Relaxed surfaces of Ru3Te8 (R-3)

Miller indices refer to the conventional cell with roughly a = 9.3 Å, c = 11.0 Å. A slab's termination, or an adsorbate's site, needn't be the most stable one. Unless it was free, the lattice is the bulk crystal's, which may come from another functional.

A (10-11) slab (6 Ru and 16 Te atoms), relaxed in RPBE with the first 11 atoms held:
22
Lattice="6.5794 0 0 -0.2039 6.5763 0 0 0 26.0252" pbc="T T F"
Te 3.817 5.653 5.886
Te 0.828 3.939 6.356
Ru 6.094 6.084 7.02
Te 5.59 2.022 7.64
Te 2.222 0.436 7.677
Te 5.166 5.329 9.285
Te 1.885 3.691 9.38
Ru 6.07 2.867 10.139
Ru 2.678 6.156 10.139
Te 3.674 2.044 10.897
Te 0.394 0.406 10.992
Te 3.466 5.284 12.535
Te 0.175 3.718 12.602
Ru 5.879 6.11 13.43
Te 5.242 1.895 14.197
Te 1.95 0.17 14.32
Te 4.97 5.215 15.904
Ru 5.842 2.72 16.552
Ru 2.469 6.147 16.654
Te 1.542 3.788 17.195
Te 0.267 0.402 17.495
Te 3.662 1.805 17.598

A (10-11) slab (6 Ru and 16 Te atoms), relaxed in RPBE with the first 11 atoms held:
22
Lattice="6.5794 0 0 -0.2039 6.5763 0 0 0 26.0252" pbc="T T F"
Te 3.639 1.76 5.919
Te 0.249 0.356 6.027
Te 1.528 3.751 6.332
Ru 2.451 6.111 6.882
Ru 5.826 2.674 6.958
Te 4.952 5.169 7.624
Te 1.929 0.204 9.208
Te 5.211 1.844 9.301
Ru 5.866 6.05 10.1
Te 0.145 3.681 10.898
Te 3.427 5.32 10.992
Te 0.378 0.381 12.534
Te 3.644 1.998 12.654
Ru 6.034 2.809 13.367
Ru 2.655 6.136 13.439
Te 1.833 3.71 14.125
Te 5.115 5.245 14.19
Te 2.191 0.39 15.89
Te 5.57 1.936 15.859
Ru 6.055 5.994 16.476
Te 0.814 3.867 17.126
Te 3.8 5.559 17.634

A (10-11) slab with OH added as an adsorbate (1 H, 1 O, 6 Ru and 16 Te atoms), relaxed in RPBE with the first 11 atoms held:
24
Lattice="6.5794 0 0 -0.2039 6.5763 0 0 0 26.0252" pbc="T T F"
Te 3.639 1.76 5.919
Te 0.249 0.356 6.027
Te 1.528 3.751 6.332
Ru 2.451 6.111 6.882
Ru 5.826 2.674 6.958
Te 4.952 5.169 7.624
Te 1.929 0.204 9.208
Te 5.211 1.844 9.301
Ru 5.866 6.05 10.1
Te 0.145 3.681 10.898
Te 3.427 5.32 10.992
Te 0.355 0.371 12.548
Te 3.631 1.996 12.656
Ru 6.012 2.811 13.354
Ru 2.647 6.143 13.442
Te 1.792 3.735 14.107
Te 5.113 5.279 14.26
Te 2.165 0.408 15.842
Te 5.54 2.017 15.841
Ru 6.042 6.129 16.673
Te 0.809 3.919 17.052
Te 3.67 5.772 17.745
O 0.356 0.199 18.488
H 6.191 0.496 19.039

A (10-11) slab with OH added as an adsorbate (1 H, 1 O, 6 Ru and 16 Te atoms), relaxed in RPBE with the first 11 atoms held:
24
Lattice="6.5794 0 0 -0.2039 6.5763 0 0 0 26.0252" pbc="T T F"
Te 3.639 1.76 5.919
Te 0.249 0.356 6.027
Te 1.528 3.751 6.332
Ru 2.451 6.111 6.882
Ru 5.826 2.674 6.958
Te 4.952 5.169 7.624
Te 1.929 0.204 9.208
Te 5.211 1.844 9.301
Ru 5.866 6.05 10.1
Te 0.145 3.681 10.898
Te 3.427 5.32 10.992
Te 0.398 0.399 12.525
Te 3.66 2.025 12.656
Ru 6.071 2.839 13.357
Ru 2.678 6.173 13.385
Te 1.882 3.686 14.175
Te 5.131 5.254 14.178
Te 5.423 1.921 15.804
Te 2.068 0.173 15.882
Ru 5.955 6.003 16.517
Te 0.404 3.778 17.459
Te 3.694 5.563 17.675
O 5.861 3.45 19.141
H 6.241 2.683 19.605

A (10-11) slab with O2H added as an adsorbate (1 H, 2 O, 6 Ru and 16 Te atoms), relaxed in RPBE with the first 11 atoms held:
25
Lattice="6.5794 0 0 -0.2039 6.5763 0 0 0 26.0252" pbc="T T F"
Te 3.639 1.76 5.919
Te 0.249 0.356 6.027
Te 1.528 3.751 6.332
Ru 2.451 6.111 6.882
Ru 5.826 2.674 6.958
Te 4.952 5.169 7.624
Te 1.929 0.204 9.208
Te 5.211 1.844 9.301
Ru 5.866 6.05 10.1
Te 0.145 3.681 10.898
Te 3.427 5.32 10.992
Te 0.352 0.379 12.551
Te 3.623 2.004 12.63
Ru 6.002 2.819 13.358
Ru 2.644 6.144 13.439
Te 1.791 3.727 14.111
Te 5.108 5.287 14.242
Te 2.201 0.432 15.831
Te 5.483 2.043 15.847
Ru 6.041 6.164 16.708
Te 0.725 3.93 17.078
Te 3.672 5.7 17.714
O 0.267 0.459 18.384
O 6.295 6.298 19.617
H 0.139 0.412 20.274

A (10-11) slab with O2H added as an adsorbate (1 H, 2 O, 6 Ru and 16 Te atoms), relaxed in RPBE with the first 11 atoms held:
25
Lattice="6.5794 0 0 -0.2039 6.5763 0 0 0 26.0252" pbc="T T F"
Te 3.817 5.653 5.886
Te 0.828 3.939 6.356
Ru 6.094 6.084 7.02
Te 5.59 2.022 7.64
Te 2.222 0.436 7.677
Te 5.166 5.329 9.285
Te 1.885 3.691 9.38
Ru 6.07 2.867 10.139
Ru 2.678 6.156 10.139
Te 3.674 2.044 10.897
Te 0.394 0.406 10.992
Te 0.113 3.701 12.612
Te 3.426 5.337 12.552
Ru 5.854 6.093 13.421
Te 5.154 1.849 14.188
Te 1.922 0.168 14.368
Te 4.95 5.182 15.899
Te 1.578 3.569 16.287
Ru 5.767 2.646 16.513
Ru 2.414 6.041 16.788
Te 0.179 0.338 17.542
Te 3.502 1.902 17.583
O 3.074 5.473 18.596
O 2.04 5.014 19.541
H 2.619 4.625 20.226
